Relaxed structures: Pm-3n Nb3Pt(100) on Cmc21 K2S3(010)

2 cells of Nb3Pt(100) on 1 of K2S3(010), with [01-1] along [100]; the film is strained by +0.7% and −0.3% in the plane and +0.0% along its normal. The learned potential PET-MAD placed the film on the substrate, for up to three pairs of terminations. DFT then relaxed up to 6 Å on each side of the interface, with the rest of the substrate held and the rest of the film rigid, and the same atoms of each slab alone.

The interface (16 K, 30 Nb, 10 Pt and 24 S atoms), relaxed in r2SCAN+rVV10:
80
Lattice="7.2722 0 0 0 7.3464 0 0 0 44.8" pbc="T T F"
S 0.013 2.17 6.89
S 1.71 1.093 7.421
S 5.565 1.124 7.402
K 7.266 5.798 7.7
K 3.621 3.394 8.319
K 3.641 7.344 9.739
K 0.001 2.008 9.942
S 5.591 4.847 10.381
S 1.674 4.85 10.383
S 7.267 6.008 10.845
S 3.635 2.368 11.796
S 1.973 1.186 12.246
S 5.3 1.186 12.246
K 3.636 5.715 12.795
K 0 3.683 13.095
K 0 0.01 14.562
K 3.636 2.042 14.862
S 1.973 4.859 15.41
S 5.3 4.859 15.41
S 3.636 6.037 15.861
S 0 2.363 16.732
S 1.663 1.186 17.182
S 5.609 1.186 17.182
K 0 5.715 17.731
K 3.636 3.683 18.03
K 3.636 0.01 19.498
K 0 2.042 19.798
S 1.663 4.859 20.346
S 5.609 4.859 20.346
S 0 6.041 20.803
S 3.656 2.361 21.482
S 1.991 1.206 21.994
S 5.3 1.178 22.032
K 3.556 5.843 22.841
K 0.026 3.57 22.918
K 7.189 7.019 24.221
K 3.769 2.538 24.415
S 5.555 4.551 25.512
S 1.545 4.409 25.652
S 2.453 0.438 25.798
Nb 4.244 6.304 26.596
Nb 0.819 2.191 26.665
Nb 7.114 5.08 27.57
Pt 6.122 0.549 27.816
Nb 5.33 3.295 27.785
Nb 3.421 1.492 27.933
Pt 2.54 4.275 27.929
Nb 1.564 6.994 27.996
Nb 0.68 2.44 29.139
Nb 4.357 6.049 29.103
Nb 3.44 3.317 30.341
Nb 7.046 6.967 30.34
Nb 5.254 1.476 30.389
Pt 6.168 4.258 30.376
Nb 1.611 5.149 30.385
Pt 2.543 0.566 30.452
Nb 0.721 2.384 31.729
Nb 4.342 6.05 31.719
Pt 6.171 0.552 32.962
Nb 3.442 1.471 32.958
Nb 5.257 3.307 32.961
Pt 2.535 4.225 32.962
Nb 7.078 5.144 32.958
Nb 1.621 6.981 32.961
Nb 0.712 2.389 34.301
Nb 4.348 6.062 34.301
Pt 2.532 0.551 35.483
Nb 5.258 1.472 35.488
Nb 3.437 3.296 35.49
Pt 6.168 4.224 35.483
Nb 1.622 5.145 35.488
Nb 7.074 6.969 35.49
Nb 0.71 2.381 36.962
Nb 4.347 6.055 36.962
Pt 6.158 0.551 37.911
Pt 2.522 4.224 37.911
Nb 3.429 1.453 37.962
Nb 5.268 3.342 37.964
Nb 7.066 5.126 37.962
Nb 1.632 7.015 37.964

The strained slab of Pm-3n Nb3Pt(100) alone (30 Nb and 10 Pt atoms), relaxed in r2SCAN+rVV10:
40
Lattice="7.2722 0 0 0 7.3464 0 0 0 25.6" pbc="T T F"
Nb 0.672 2.304 7.142
Nb 4.307 5.977 7.143
Pt 6.141 0.479 8.196
Pt 2.505 4.152 8.195
Nb 3.413 1.388 8.334
Nb 5.283 3.298 8.332
Nb 7.05 5.061 8.334
Nb 1.647 6.971 8.332
Nb 0.696 2.325 9.6
Nb 4.332 5.998 9.6
Nb 5.25 1.427 10.802
Nb 3.44 3.25 10.806
Nb 1.614 5.102 10.802
Nb 7.075 6.923 10.805
Pt 2.529 0.504 10.898
Pt 6.165 4.177 10.898
Nb 0.708 2.342 12.19
Nb 4.344 6.014 12.19
Pt 6.165 0.502 13.417
Nb 3.435 1.42 13.412
Nb 5.25 3.257 13.415
Pt 2.529 4.175 13.417
Nb 7.071 5.094 13.412
Nb 1.614 6.93 13.415
Nb 0.705 2.339 14.756
Nb 4.341 6.012 14.756
Pt 2.525 0.501 15.937
Nb 5.252 1.422 15.942
Nb 3.431 3.245 15.944
Pt 6.161 4.174 15.937
Nb 1.616 5.095 15.942
Nb 7.067 6.919 15.944
Nb 0.704 2.331 17.417
Nb 4.34 6.004 17.417
Pt 6.151 0.501 18.366
Nb 3.423 1.403 18.416
Nb 5.261 3.292 18.418
Pt 2.515 4.174 18.366
Nb 7.059 5.076 18.416
Nb 1.625 6.965 18.418

The interface (16 K, 30 Nb, 10 Pt and 24 S atoms), relaxed in r2SCAN+rVV10:
80
Lattice="7.2722 0 0 0 7.3464 0 0 0 46.08" pbc="T T F"
S 0.013 2.17 7.085
S 1.71 1.093 7.615
S 5.565 1.124 7.596
K 7.266 5.798 7.895
K 3.621 3.394 8.513
K 3.641 7.344 9.934
K 0.001 2.008 10.137
S 5.591 4.847 10.575
S 1.674 4.85 10.577
S 7.267 6.008 11.04
S 3.635 2.368 11.991
S 1.973 1.186 12.441
S 5.3 1.186 12.441
K 3.636 5.715 12.99
K 0 3.683 13.289
K 0 0.01 14.757
K 3.636 2.042 15.056
S 1.973 4.859 15.605
S 5.3 4.859 15.605
S 3.636 6.037 16.056
S 0 2.363 16.926
S 1.663 1.186 17.377
S 5.609 1.186 17.377
K 0 5.715 17.925
K 3.636 3.683 18.225
K 3.636 0.01 19.693
K 0 2.042 19.992
S 1.663 4.859 20.541
S 5.609 4.859 20.541
S -0.001 6.04 21.005
S 3.612 2.379 21.806
S 1.952 1.189 22.244
S 5.285 1.202 22.274
K 3.673 5.693 22.871
K 0.032 3.633 23.183
K 7.004 7.2 24.592
K 3.6 2.049 24.837
S 5.296 4.59 25.427
S 2.603 6.582 25.533
S 1.13 3.51 26.432
Nb 4.03 5.551 27.424
Nb 5.9 3.673 27.614
Nb 2.142 7.327 27.699
Nb 0.327 1.738 27.863
Pt 3.136 2.728 27.902
Pt 6.655 6.495 27.969
Nb 4.824 0.908 28.829
Nb 1.351 4.636 28.796
Pt 6.721 2.741 30.22
Nb 4.002 3.692 30.232
Pt 3.118 6.409 30.168
Nb 2.16 1.824 30.307
Nb 5.809 5.46 30.255
Nb 0.388 7.309 30.335
Nb 4.912 0.908 31.473
Nb 1.284 4.582 31.46
Nb 0.369 1.819 32.809
Pt 3.096 2.746 32.806
Nb 5.827 3.66 32.807
Nb 4.005 5.492 32.809
Pt 6.732 6.419 32.806
Nb 2.191 7.333 32.807
Nb 4.914 0.905 34.05
Nb 1.278 4.578 34.05
Pt 6.732 2.744 35.349
Pt 3.096 6.418 35.349
Nb 2.185 1.826 35.401
Nb 4.001 3.663 35.405
Nb 5.821 5.499 35.401
Nb 0.365 7.336 35.405
Nb 4.913 0.906 36.637
Nb 1.276 4.579 36.637
Nb 0.356 1.836 37.862
Nb 5.832 3.641 37.862
Nb 3.992 5.51 37.862
Nb 2.196 7.314 37.862
Pt 3.096 2.738 37.968
Pt 6.732 6.411 37.968
Nb 4.914 0.893 39.063
Nb 1.278 4.567 39.063

The strained slab of Pm-3n Nb3Pt(100) alone (30 Nb and 10 Pt atoms), relaxed in r2SCAN+rVV10:
40
Lattice="7.2722 0 0 0 7.3464 0 0 0 25.6" pbc="T T F"
Nb 0.304 1.833 7.032
Nb 3.94 5.506 7.032
Nb 5.755 3.666 7.227
Nb 2.119 7.339 7.227
Pt 3.038 2.738 7.269
Pt 6.674 6.412 7.269
Nb 4.89 0.872 8.165
Nb 1.254 4.545 8.165
Pt 6.71 2.708 9.586
Pt 3.074 6.381 9.586
Nb 2.127 1.804 9.657
Nb 3.964 3.667 9.655
Nb 5.763 5.477 9.657
Nb 0.328 7.34 9.655
Nb 4.858 0.904 10.85
Nb 1.222 4.577 10.85
Nb 0.324 1.805 12.179
Pt 3.051 2.732 12.176
Nb 5.782 3.647 12.176
Nb 3.96 5.478 12.179
Pt 6.687 6.406 12.176
Nb 2.146 7.32 12.176
Nb 4.87 0.891 13.42
Nb 1.234 4.565 13.42
Pt 6.687 2.731 14.719
Pt 3.051 6.404 14.719
Nb 2.14 1.812 14.77
Nb 3.956 3.65 14.775
Nb 5.777 5.486 14.77
Nb 0.32 7.323 14.775
Nb 4.868 0.892 16.007
Nb 1.232 4.565 16.007
Nb 0.311 1.823 17.232
Nb 5.787 3.627 17.231
Nb 3.947 5.496 17.232
Nb 2.151 7.301 17.231
Pt 3.051 2.724 17.338
Pt 6.687 6.397 17.338
Nb 4.869 0.88 18.433
Nb 1.233 4.553 18.433

The interface (16 K, 30 Nb, 10 Pt and 24 S atoms), relaxed in r2SCAN+rVV10:
80
Lattice="7.2722 0 0 0 7.3464 0 0 0 44.8" pbc="T T F"
K 7.259 7.215 7.04
K 3.628 2.218 7.192
S 1.964 4.879 7.64
S 5.305 4.864 7.648
S 3.638 6.049 8.075
S 7.269 2.369 8.992
S 1.675 1.192 9.438
S 5.589 1.197 9.434
K 0.001 5.654 10.035
K 3.631 3.748 10.309
K 3.636 0.01 11.776
K 0 2.042 12.076
S 1.663 4.859 12.625
S 5.609 4.859 12.625
S 0 6.037 13.075
S 3.636 2.363 13.946
S 1.973 1.186 14.396
S 5.3 1.186 14.396
K 3.636 5.715 14.945
K 0 3.683 15.245
K 0 0.01 16.712
K 3.636 2.042 17.012
S 1.973 4.859 17.56
S 5.3 4.859 17.56
S 3.636 6.037 18.011
S 0 2.363 18.881
S 1.663 1.186 19.332
S 5.609 1.186 19.332
K 0 5.715 19.881
K 3.71 3.708 20.187
K 3.527 0.079 21.724
K 7.176 1.856 21.942
S 1.652 4.718 22.35
S 5.61 5.139 22.433
S 0.145 5.989 23.052
S 4.004 2.121 24.079
K 6.834 3.252 24.691
K 3.485 5.205 24.799
S 5.63 7.279 25.922
S 1.441 1.258 26.187
Nb 3.902 1.685 26.467
Nb 0.063 5.703 26.882
Nb 6.591 1.02 27.993
Pt 5.725 3.729 27.965
Pt 2.127 7.213 28.046
Nb 1.22 2.858 28.07
Nb 4.777 6.494 28.13
Nb 3.056 4.551 28.194
Nb 3.855 1.907 29.233
Nb 0.232 5.541 29.334
Nb 1.15 1.01 30.524
Pt 5.698 0.083 30.585
Nb 6.594 2.803 30.571
Nb 4.755 4.638 30.592
Nb 2.95 6.488 30.618
Pt 2.022 3.746 30.679
Nb 3.877 1.868 31.885
Nb 0.207 5.615 31.932
Pt 2.055 0.062 33.17
Nb 6.597 0.98 33.165
Nb 1.14 2.817 33.169
Pt 5.691 3.735 33.17
Nb 2.961 4.653 33.165
Nb 4.776 6.49 33.169
Nb 3.867 1.899 34.509
Nb 0.231 5.572 34.509
Pt 5.687 0.061 35.691
Nb 1.142 0.982 35.696
Nb 6.593 2.805 35.698
Pt 2.051 3.734 35.691
Nb 4.778 4.655 35.696
Nb 2.957 6.478 35.698
Nb 3.866 1.891 37.17
Nb 0.23 5.564 37.17
Pt 2.041 0.061 38.119
Pt 5.677 3.734 38.119
Nb 6.585 0.962 38.169
Nb 1.151 2.852 38.172
Nb 2.949 4.636 38.169
Nb 4.787 6.525 38.172

The slab of Cmc21 K2S3(010) alone (16 K and 24 S atoms), relaxed in r2SCAN+rVV10:
40
Lattice="7.2722 0 0 0 7.3464 0 0 0 32" pbc="T T F"
K 7.259 7.215 7.063
K 3.628 2.218 7.215
S 1.964 4.879 7.663
S 5.305 4.864 7.671
S 3.638 6.049 8.098
S 7.269 2.369 9.015
S 1.675 1.192 9.461
S 5.589 1.197 9.457
K 0.001 5.654 10.058
K 3.631 3.748 10.332
K 3.636 0.01 11.8
K 0 2.042 12.099
S 1.663 4.859 12.648
S 5.609 4.859 12.648
S 0 6.037 13.098
S 3.636 2.363 13.969
S 1.973 1.186 14.419
S 5.3 1.186 14.419
K 3.636 5.715 14.968
K 0 3.683 15.268
K 0 0.01 16.735
K 3.636 2.042 17.035
S 1.973 4.859 17.583
S 5.3 4.859 17.583
S 3.636 6.037 18.034
S 0 2.363 18.905
S 1.663 1.186 19.355
S 5.609 1.186 19.355
K 0 5.715 19.904
K 3.637 3.705 20.212
K 3.637 0.099 21.704
K 0.003 1.982 21.959
S 1.678 4.873 22.538
S 5.598 4.872 22.539
S 0.002 6.067 22.969
S 3.642 2.39 23.936
S 1.97 1.196 24.34
S 5.311 1.193 24.341
K 3.638 5.901 24.803
K 0.003 3.544 24.929
